Relaxed structures: Pna21 MgGeN2(100) on Pna21 ZnGeN2(100)

1 cell of MgGeN2(100) on 1 of ZnGeN2(100), with [001] along [001]; the film is strained by +0.4% and −2.6% in the plane and +1.1% along its normal. The learned potential PET-MAD placed the film on the substrate, for up to three pairs of terminations. DFT then relaxed up to 6 Å on each side of the interface, with the rest of the substrate held and the rest of the film rigid, and the same atoms of each slab alone.

The interface (28 Ge, 14 Mg, 56 N and 14 Zn atoms), relaxed in r2SCAN+rVV10:
112
Lattice="5.1819 0 0 0 6.4198 0 0 0 50.4" pbc="T T F"
N 0.556 5.563 6.799
N 0.737 2.501 7.055
Zn 2.41 5.635 7.089
Ge 2.469 2.46 7.293
N 3.352 3.975 7.643
Zn 0.003 0.76 7.694
Ge 0.045 4.108 7.678
N 3.174 0.903 7.891
N 0.545 4.095 9.534
N 0.734 0.711 9.725
Ge 2.581 0.788 9.708
Zn 2.57 4.026 9.676
N 3.335 5.7 10.437
Zn 0.009 2.415 10.514
Ge 0.023 5.604 10.481
N 3.155 2.316 10.599
N 0.561 5.519 12.264
Zn 2.595 5.623 12.342
Ge 2.591 2.406 12.376
N 0.731 2.501 12.434
Zn 0.004 0.797 13.247
N 3.322 3.919 13.155
Ge 0 4.014 13.213
N 3.152 0.901 13.325
N 0.561 4.111 14.984
Ge 2.591 0.804 15.096
Zn 2.595 4.007 15.061
N 0.731 0.709 15.154
Ge 0 5.616 15.932
N 3.322 5.711 15.874
N 3.152 2.309 16.044
Zn 0.004 2.413 15.967
N 0.561 5.519 17.703
Ge 2.591 2.406 17.816
Zn 2.595 5.623 17.781
N 0.731 2.501 17.874
N 3.322 3.919 18.594
Zn 0.004 0.797 18.686
Ge 0 4.014 18.652
N 3.152 0.901 18.764
N 0.56 4.111 20.422
Ge 2.589 0.805 20.529
Zn 2.594 4.011 20.496
N 0.731 0.709 20.588
N 3.321 5.714 21.308
Zn 0.003 2.41 21.403
Ge 5.181 5.618 21.363
N 3.152 2.307 21.473
N 0.562 5.53 23.132
Ge 2.593 2.406 23.239
Zn 2.597 5.631 23.209
N 0.733 2.505 23.307
N 3.324 3.92 24
Zn 0.008 0.8 24.128
Ge 5.179 4.024 24.073
N 3.153 0.911 24.209
N 0.534 4.112 25.846
Mg 2.614 4.005 25.927
N 0.735 0.689 26.032
Ge 2.591 0.801 25.986
Ge 5.177 5.608 26.809
N 3.325 5.725 26.759
Mg 0.025 2.408 26.881
N 3.125 2.291 26.974
N 0.537 5.51 28.593
Mg 2.621 5.63 28.689
Ge 2.588 2.399 28.757
N 0.733 2.514 28.819
N 3.325 3.903 29.522
Ge 5.18 4.021 29.58
Mg 0.028 0.789 29.657
N 3.126 0.913 29.747
N 0.539 4.129 31.366
Ge 2.586 0.807 31.527
Mg 2.624 3.996 31.458
N 0.731 0.687 31.589
N 3.323 5.728 32.297
Mg 0.032 2.42 32.426
Ge 5.177 5.608 32.359
N 3.129 2.287 32.518
N 0.538 5.497 34.142
Mg 2.623 5.63 34.234
Ge 2.587 2.399 34.301
N 0.732 2.518 34.362
N 3.323 3.897 35.071
Ge 5.177 4.017 35.132
Mg 0.033 0.786 35.202
N 3.129 0.919 35.293
N 0.539 4.129 36.915
Mg 2.624 3.996 37.007
N 0.731 0.687 37.138
Ge 2.586 0.807 37.076
N 3.323 5.728 37.846
Ge 5.177 5.608 37.907
Mg 0.032 2.42 37.975
N 3.129 2.287 38.067
N 0.531 5.504 39.699
Mg 2.618 5.627 39.789
Ge 2.611 2.382 39.858
N 0.752 2.517 39.895
N 3.325 3.9 40.615
Ge 5.164 3.995 40.634
Mg 0.029 0.824 40.707
N 3.113 0.895 40.842
N 0.546 4.11 42.462
Mg 2.613 3.974 42.622
N 0.757 0.744 42.724
Ge 2.644 0.915 42.709
Ge 5.054 5.664 43.072
N 3.33 5.727 43.34
Mg 5.106 2.431 43.526
N 3.123 2.351 43.619

The strained slab of Pna21 MgGeN2(100) alone (14 Ge, 14 Mg and 28 N atoms), relaxed in r2SCAN+rVV10:
56
Lattice="5.1819 0 0 0 6.4198 0 0 0 32" pbc="T T F"
N 0.545 4.064 7.093
Mg 2.526 3.983 7.184
N 0.744 0.698 7.401
Ge 2.474 0.753 7.627
Ge 0.059 5.5 8.001
N 3.352 5.67 7.992
Mg 0.03 2.447 8.094
N 3.149 2.308 8.257
N 0.521 5.523 9.878
Mg 2.612 5.597 10.001
Ge 2.571 2.42 10.077
N 0.731 2.516 10.104
N 3.336 3.902 10.817
Mg 0.028 0.789 10.924
Ge 0.015 4.037 10.854
N 3.122 0.912 11.018
N 0.539 4.129 12.649
Mg 2.624 3.997 12.741
Ge 2.586 0.808 12.81
N 0.731 0.688 12.872
Ge 5.178 5.608 13.642
N 3.323 5.729 13.58
Mg 0.032 2.421 13.71
N 3.129 2.287 13.801
N 0.538 5.498 15.425
Mg 2.623 5.631 15.517
Ge 2.587 2.4 15.584
N 0.732 2.519 15.645
N 3.323 3.898 16.354
Ge 5.177 4.018 16.415
Mg 0.033 0.787 16.485
N 3.13 0.92 16.576
N 0.539 4.129 18.198
Mg 2.624 3.997 18.29
N 0.731 0.688 18.421
Ge 2.586 0.808 18.359
N 3.323 5.729 19.129
Ge 5.178 5.608 19.191
N 3.129 2.287 19.35
Mg 0.032 2.421 19.258
N 0.531 5.504 20.982
Ge 2.611 2.383 21.142
Mg 2.618 5.628 21.072
N 0.752 2.518 21.178
N 3.325 3.901 21.898
Ge 5.164 3.996 21.917
Mg 0.029 0.825 21.99
N 3.113 0.896 22.125
N 0.546 4.111 23.745
Mg 2.613 3.975 23.905
N 0.757 0.744 24.007
Ge 2.644 0.916 23.992
Ge 5.054 5.665 24.355
N 3.33 5.728 24.623
Mg 5.106 2.431 24.809
N 3.124 2.352 24.902
